Relaxed surfaces of AuNi7S32Ga16 (C2/m)

Miller indices refer to the conventional cell with roughly a = 12.6 Å, b = 14.5 Å, c = 12.0 Å, beta = 89.2°. A slab's termination, or an adsorbate's site, needn't be the most stable one. Unless it was free, the lattice is the bulk crystal's, which may come from another functional.

A (001) slab (2 Au, 32 Ga, 14 Ni and 64 S atoms), relaxed in r2SCAN+rVV10:
112
Lattice="12.6016 0 0 0 14.4739 0 0 0 23.2391" pbc="T T F"
S 8.401 0 7.1
S 2.1 7.237 7.1
S 2.172 0 7.217
S 5.306 1.811 7.203
S 11.623 1.812 7.197
S 2.173 3.626 7.19
S 8.474 3.611 7.19
S 5.322 5.425 7.197
S 11.607 5.426 7.203
S 8.473 7.237 7.217
S 5.322 9.049 7.197
S 11.607 9.048 7.203
S 2.173 10.848 7.19
S 8.474 10.863 7.19
S 5.306 12.663 7.203
S 11.623 12.662 7.197
Ga 10.496 0 8.145
Ga 4.196 7.237 8.145
Ga 4.271 0 8.236
Ga 1.118 1.815 8.223
Ga 7.414 1.801 8.2
Ga 4.265 3.622 8.229
Ga 10.566 3.615 8.229
Ga 1.113 5.436 8.2
Ga 7.419 5.422 8.223
Ga 10.572 7.237 8.236
Ga 1.113 9.038 8.2
Ga 7.419 9.052 8.223
Ga 4.265 10.852 8.229
Ga 10.566 10.859 8.229
Ga 1.118 12.659 8.223
Ga 7.414 12.673 8.2
S 10.353 0 10.307
S 4.053 7.237 10.307
S 4.309 0 10.436
S 7.41 1.814 10.407
S 1.22 1.888 10.424
S 4.302 3.64 10.427
S 10.603 3.597 10.427
S 7.521 5.349 10.424
S 1.109 5.423 10.407
S 10.609 7.237 10.436
S 1.109 9.051 10.407
S 7.521 9.125 10.424
S 4.302 10.834 10.427
S 10.603 10.877 10.427
S 1.22 12.586 10.424
S 7.41 12.66 10.407
Au 0.106 0 11.62
Ni 6.406 0 11.62
Ni 3.334 1.807 11.649
Ni 9.479 1.807 11.59
Ni 6.406 3.571 11.62
Ni 0.106 3.666 11.62
Ni 3.178 5.43 11.59
Ni 9.635 5.43 11.649
Ni 0.106 7.237 11.62
Au 6.406 7.237 11.62
Ni 3.178 9.044 11.59
Ni 9.635 9.044 11.649
Ni 0.106 10.808 11.62
Ni 6.406 10.903 11.62
Ni 3.334 12.667 11.649
Ni 9.479 12.667 11.59
S 8.504 0 12.803
S 5.403 1.814 12.832
S 11.593 1.888 12.815
S 2.21 3.597 12.812
S 8.51 3.64 12.812
S 5.292 5.349 12.815
S 11.704 5.423 12.832
S 2.203 7.237 12.803
S 5.292 9.125 12.815
S 11.704 9.051 12.832
S 8.51 10.834 12.812
S 2.21 10.877 12.812
S 11.593 12.586 12.815
S 5.403 12.66 12.832
S 2.459 0 12.933
S 8.76 7.237 12.933
Ga 8.542 0 15.003
Ga 5.399 1.801 15.039
Ga 11.695 1.815 15.016
Ga 2.247 3.615 15.01
Ga 8.548 3.622 15.01
Ga 5.394 5.422 15.016
Ga 11.7 5.436 15.039
Ga 2.241 7.237 15.003
Ga 11.7 9.038 15.039
Ga 5.394 9.052 15.016
Ga 2.247 10.859 15.01
Ga 8.548 10.852 15.01
Ga 5.399 12.673 15.039
Ga 11.695 12.659 15.016
Ga 2.316 0 15.094
Ga 8.617 7.237 15.094
S 10.64 0 16.022
S 1.19 1.812 16.042
S 7.507 1.811 16.036
S 4.339 3.611 16.049
S 10.64 3.626 16.049
S 1.206 5.426 16.036
S 7.49 5.425 16.042
S 4.34 7.237 16.022
S 1.206 9.048 16.036
S 7.49 9.049 16.042
S 10.64 10.848 16.049
S 4.339 10.863 16.049
S 1.19 12.662 16.042
S 7.507 12.663 16.036
S 4.412 0 16.139
S 10.713 7.237 16.139
